Relaxed surfaces of TaBeNi6 (Fm-3m)

Miller indices refer to the conventional cell with roughly a = 7.1 Å. A slab's termination, or an adsorbate's site, needn't be the most stable one. Unless it was free, the lattice is the bulk crystal's, which may come from another functional.

A (111) slab (3 Be, 18 Ni and 3 Ta atoms, net moment 2.1 μB), relaxed in r2SCAN with the first 8 atoms held:
24
Lattice="4.9994 0 0 -2.4997 4.3296 0 0 0 25.105" pbc="T T F"
Ni 0 1.443 11.532
Be 2.5 1.443 11.532
Ni -1.25 3.608 11.532
Ni 1.25 3.608 11.532
Ni 1.25 0.722 13.573
Ni 3.75 0.722 13.573
Ta 0 2.886 13.573
Ni 2.5 2.886 13.573
Ni 1.273 0.735 7.467
Ni 3.727 0.735 7.467
Ni 2.5 2.86 7.467
Be 0 2.886 7.757
Ta 0 0 9.382
Ni 2.5 0.011 9.543
Ni 1.259 2.16 9.543
Ni 3.74 2.16 9.543
Be 0 0 15.536
Ni 2.5 0.019 15.621
Ni 1.267 2.155 15.621
Ni 3.733 2.155 15.621
Ni 0 1.397 17.542
Ni -1.29 3.631 17.542
Ni 1.29 3.631 17.542
Ta 2.5 1.443 17.729

A (110) slab (5 Be, 30 Ni and 5 Ta atoms, net moment 3.8 μB), relaxed in r2SCAN with the first 16 atoms held:
40
Lattice="4.9994 0 0 0 7.0702 0 0 0 26.1486" pbc="T T F"
Ni 0 0 11.2
Be 2.5 0 11.2
Ni 0 3.535 11.2
Ta 2.5 3.535 11.2
Ni 1.25 1.768 12.449
Ni 3.75 1.768 12.449
Ni 1.25 5.303 12.449
Ni 3.75 5.303 12.449
Ta 0 0 13.699
Ni 2.5 0 13.699
Be 0 3.535 13.699
Ni 2.5 3.535 13.699
Ni 1.25 1.768 14.949
Ni 3.75 1.768 14.949
Ni 1.25 5.303 14.949
Ni 3.75 5.303 14.949
Ni 1.214 1.976 7.582
Ni 3.785 1.976 7.582
Ni 1.214 5.094 7.582
Ni 3.785 5.094 7.582
Ta 0 0 8.509
Ni 2.5 0 8.606
Ni 2.5 3.535 8.799
Be 0 3.535 8.911
Ni 1.245 1.698 9.963
Ni 3.754 1.698 9.963
Ni 1.245 5.372 9.963
Ni 3.754 5.372 9.963
Be 2.5 0 16.077
Ni 0 3.535 16.103
Ta 2.5 3.535 16.238
Ni 0 0 16.264
Ni 1.222 1.761 17.504
Ni 3.778 1.761 17.504
Ni 1.222 5.309 17.504
Ni 3.778 5.309 17.504
Be 0 3.535 18.263
Ni 2.5 0 18.448
Ni 2.5 3.535 18.583
Ta 0 0 18.672

A (331) slab (7 Be, 42 Ni and 7 Ta atoms, net moment 5.8 μB), relaxed in r2SCAN with the first 20 atoms held:
56
Lattice="4.9994 0 0 2.4997 10.8959 0 0 0 26.2541" pbc="T T F"
Ni 1.25 2.581 11.505
Ni 3.75 2.581 11.505
Ni 2.5 8.029 11.505
Ta 4.999 8.029 11.505
Ni 2.5 4.588 12.316
Be 4.999 4.588 12.316
Ni 3.75 10.036 12.316
Ni 6.249 10.036 12.316
Ni 2.5 1.147 13.127
Ta 4.999 1.147 13.127
Ni 3.75 6.595 13.127
Ni 6.249 6.595 13.127
Ni 1.25 3.154 13.938
Ni 3.75 3.154 13.938
Be 2.5 8.602 13.938
Ni 4.999 8.602 13.938
Ta 2.5 5.161 14.749
Ni 4.999 5.161 14.749
Ni 3.75 10.609 14.749
Ni 6.249 10.609 14.749
Ni 2.5 3.474 7.529
Be 4.999 3.566 7.913
Ta 4.999 0.005 8.285
Ni 3.774 5.5 8.311
Ni 6.225 5.5 8.311
Ni 2.5 0.062 8.53
Ni 1.225 1.999 9.03
Ni 3.774 1.999 9.03
Ni 4.999 7.453 9.114
Be 2.5 7.383 9.322
Ta 2.5 4.063 9.795
Ni 3.724 9.42 9.81
Ni 6.275 9.421 9.81
Ni 4.999 4.032 10.012
Ni 4.999 0.542 10.62
Ni 3.751 6.014 10.745
Ni 6.248 6.015 10.745
Be 2.5 0.584 10.816
Be 2.5 1.727 15.48
Ni 3.752 7.226 15.521
Ni 6.247 7.226 15.521
Ni 4.999 1.73 15.568
Ni 1.229 3.689 16.352
Ni 3.77 3.689 16.352
Ni 2.5 9.203 16.424
Ta 4.999 9.2 16.535
Be 4.999 5.719 16.972
Ni 1.281 0.419 17.118
Ni 3.719 0.419 17.118
Ni 2.5 5.722 17.086
Ni 2.5 2.348 17.915
Ni 3.78 7.525 17.9
Ni 6.219 7.525 17.9
Ta 4.999 2.369 18.088
Ni 1.21 4.463 18.606
Ni 3.789 4.463 18.606

A (100) slab (3 Be, 18 Ni and 3 Ta atoms, net moment 2.2 μB), relaxed in r2SCAN with the first 8 atoms held:
24
Lattice="4.9994 0 0 0 4.9994 0 0 0 23.7378" pbc="T T F"
Be 0 0 10.985
Ni 2.5 0 10.985
Ni 0 2.5 10.985
Ta 2.5 2.5 10.985
Ni 1.25 1.25 12.753
Ni 3.75 1.25 12.753
Ni 1.25 3.75 12.753
Ni 3.75 3.75 12.753
Ta 0 0 7.402
Ni 2.5 0 7.553
Ni 0 2.5 7.553
Be 2.5 2.5 7.82
Ni 1.225 1.225 9.213
Ni 3.774 1.225 9.213
Ni 1.225 3.774 9.213
Ni 3.774 3.774 9.213
Ni 2.5 0 14.505
Ni 0 2.5 14.505
Be 2.5 2.5 14.465
Ta 0 0 14.617
Ni 1.302 1.302 16.19
Ni 3.698 1.302 16.19
Ni 1.302 3.698 16.19
Ni 3.698 3.698 16.19
